Relaxed surfaces of MnHf3Se7 (P-3)

Miller indices refer to the conventional cell with roughly a = 9.9 Å, c = 6.2 Å. A slab's termination, or an adsorbate's site, needn't be the most stable one. Unless it was free, the lattice is the bulk crystal's, which may come from another functional.

A (13-40) slab (30 Hf, 10 Mn and 70 Se atoms), relaxed in r2SCAN+rVV10:
110
Lattice="6.1988 0 0 0 35.8299 0 0 0 28.3746" pbc="T T F"
Se 5.234 28.483 7.13
Se 4.914 24.655 7.497
Se 4.551 20.913 8.147
Se 4.595 17.342 8.497
Se 4.955 13.528 8.622
Hf 0.111 30.15 8.695
Hf 5.964 26.595 8.752
Se 1.356 32.305 8.863
Hf 5.8 22.898 9.131
Se 5.292 6.149 9.235
Se 4.703 9.839 9.203
Mn 3.163 19.216 9.575
Mn 5.999 19.247 9.574
Se 1.67 28.423 9.621
Se 4.985 2.495 9.659
Hf 5.821 15.552 9.867
Se 1.428 24.854 9.871
Se 4.786 34.613 9.982
Se 1.449 21.236 10.217
Hf 5.87 11.803 10.312
Se 4.628 30.675 10.48
Se 1.453 17.44 10.605
Hf 5.927 8.157 10.675
Se 4.56 26.838 10.857
Hf 6.048 4.42 10.954
Se 1.4 13.799 11.018
Hf 0.058 32.88 11.069
Hf 5.988 0.718 11.154
Se 4.532 23.172 11.314
Se 1.415 10.078 11.411
Se 4.538 19.481 11.774
Mn 0.025 28.882 11.814
Mn 3.091 28.952 11.799
Se 1.477 6.388 11.873
Se 1.571 2.613 11.963
Se 4.514 15.768 12.04
Hf 0.051 25.152 12.103
Se 1.553 34.754 12.155
Se 4.518 12.042 12.465
Hf 0.017 21.415 12.463
Se 1.582 30.934 12.542
Se 4.509 8.303 12.812
Hf 0.005 17.724 12.852
Se 4.553 4.634 13.015
Se 1.588 27.083 13.014
Hf 6.197 13.998 13.198
Se 4.582 0.762 13.262
Se 1.557 23.386 13.346
Se 4.738 32.825 13.384
Hf 6.154 10.241 13.725
Se 1.552 19.667 13.699
Se 4.645 29.107 13.931
Hf 6.182 6.57 13.988
Se 1.524 15.955 14.132
Mn 0 2.756 14.187
Mn 3.099 2.756 14.187
Se 4.674 25.387 14.243
Se 1.554 12.235 14.443
Hf 0.017 34.772 14.386
Hf 0.045 31.101 14.649
Se 4.647 21.675 14.675
Se 1.461 8.517 14.991
Se 4.642 17.956 15.028
Se 1.617 4.75 15.113
Hf 0.002 27.344 15.177
Se 1.645 0.879 15.36
Se 4.611 14.259 15.361
Hf 6.194 23.618 15.522
Se 1.69 33.039 15.562
Se 4.616 10.408 15.833
Hf 6.182 19.927 15.912
Se 1.681 29.3 15.91
Se 4.646 6.588 16.22
Hf 6.148 16.19 16.272
Se 1.685 25.574 16.335
Se 4.628 2.899 16.412
Se 4.722 34.955 16.501
Mn 3.107 12.39 16.575
Mn 6.174 12.46 16.561
Se 1.661 21.861 16.6
Se 4.784 31.264 16.964
Se 1.667 18.171 17.061
Hf 0.211 4.794 17.221
Hf 6.141 8.462 17.305
Hf 0.151 1.093 17.42
Se 4.799 27.543 17.357
Se 1.639 14.504 17.518
Hf 0.271 33.185 17.699
Se 4.746 23.902 17.77
Se 1.571 10.667 17.894
Hf 0.329 29.539 18.063
Se 4.75 20.107 18.157
Se 1.413 6.729 18.393
Se 4.771 16.489 18.504
Hf 0.378 25.791 18.508
Se 1.214 3.017 18.716
Se 4.529 12.92 18.754
Mn 0.2 22.095 18.8
Mn 3.036 22.127 18.799
Se 0.906 35.193 19.14
Hf 0.398 18.445 19.244
Se 1.496 31.503 19.172
Se 4.842 9.037 19.512
Hf 0.235 14.747 19.623
Hf 6.088 11.192 19.68
Se 1.244 27.814 19.752
Se 1.604 24 19.878
Se 1.648 20.429 20.227
Se 1.284 16.687 20.877
Se 0.965 12.859 21.245

A (01-11) slab (18 Hf, 6 Mn and 42 Se atoms, net moment 0.9 μB), relaxed in r2SCAN+rVV10 with the first 34 atoms held:
66
Lattice="9.9374 0 0 -4.9687 10.6061 0 0 0 31.4347" pbc="T T F"
Se 4.238 7.011 11.832
Hf 2.838 9.241 12.137
Se 6.375 0.855 12.435
Se -2.164 5.985 12.53
Hf -3.545 8.247 12.852
Se 4.969 10.48 13.149
Se 1.443 4.972 13.26
Mn 0 7.246 13.567
Se -1.443 9.52 13.875
Se 4.969 4.012 13.986
Hf 3.545 6.244 14.283
Se 2.164 8.507 14.605
Se -1.406 3.031 14.7
Hf 7.099 5.251 14.998
Se 5.699 7.481 15.302
Se 2.136 2.004 15.439
Hf 0.707 4.258 15.725
Se 5.69 1.029 16.099
Se -0.721 6.479 16.065
Mn 0 9.057 16.082
Hf 4.262 3.25 16.439
Se 2.832 5.505 16.725
Se 9.207 0.028 16.862
Hf 7.807 2.257 17.166
Se 6.375 4.478 17.465
Se -2.164 9.608 17.56
Hf 1.424 1.264 17.882
Se 0 3.497 18.179
Se 1.443 8.595 18.289
Mn 4.969 0.263 18.597
Se 3.526 2.537 18.905
Se 4.969 7.635 19.016
Hf 3.545 9.867 19.313
Se 7.132 1.524 19.635
Se 7.975 2.574 7.572
Se 1.548 1.307 8.278
Mn 0.034 3.196 8.734
Se 4.858 0.554 8.974
Se 1.815 4.847 9.221
Hf 3.383 2.733 9.606
Se 3.479 10.066 9.686
Hf 7 1.905 9.815
Se 5.531 3.988 10.112
Se -2.823 8.969 10.429
Hf 0.641 0.554 10.653
Se -0.786 2.834 11.148
Mn 0.159 5.289 11.086
Se 0.701 7.984 11.07
Hf -0.638 10.251 11.402
Se 2.758 1.836 11.872
Se -1.374 6.718 19.621
Hf -2.906 8.92 19.999
Se 0.707 0.518 20.371
Se 2.056 5.717 20.375
Hf 0.703 8.107 20.72
Mn 5.052 2.157 20.838
Se -0.751 10.267 21.152
Se 5.719 4.554 21.294
Hf 4.237 6.773 21.573
Se 2.88 9.119 21.793
Hf -2.077 5.856 21.892
Se -0.715 3.717 22.484
Se -3.528 7.977 22.503
Hf 1.246 5.291 22.719
Se -0.153 7.319 23.177
Se 3.408 5.773 23.864
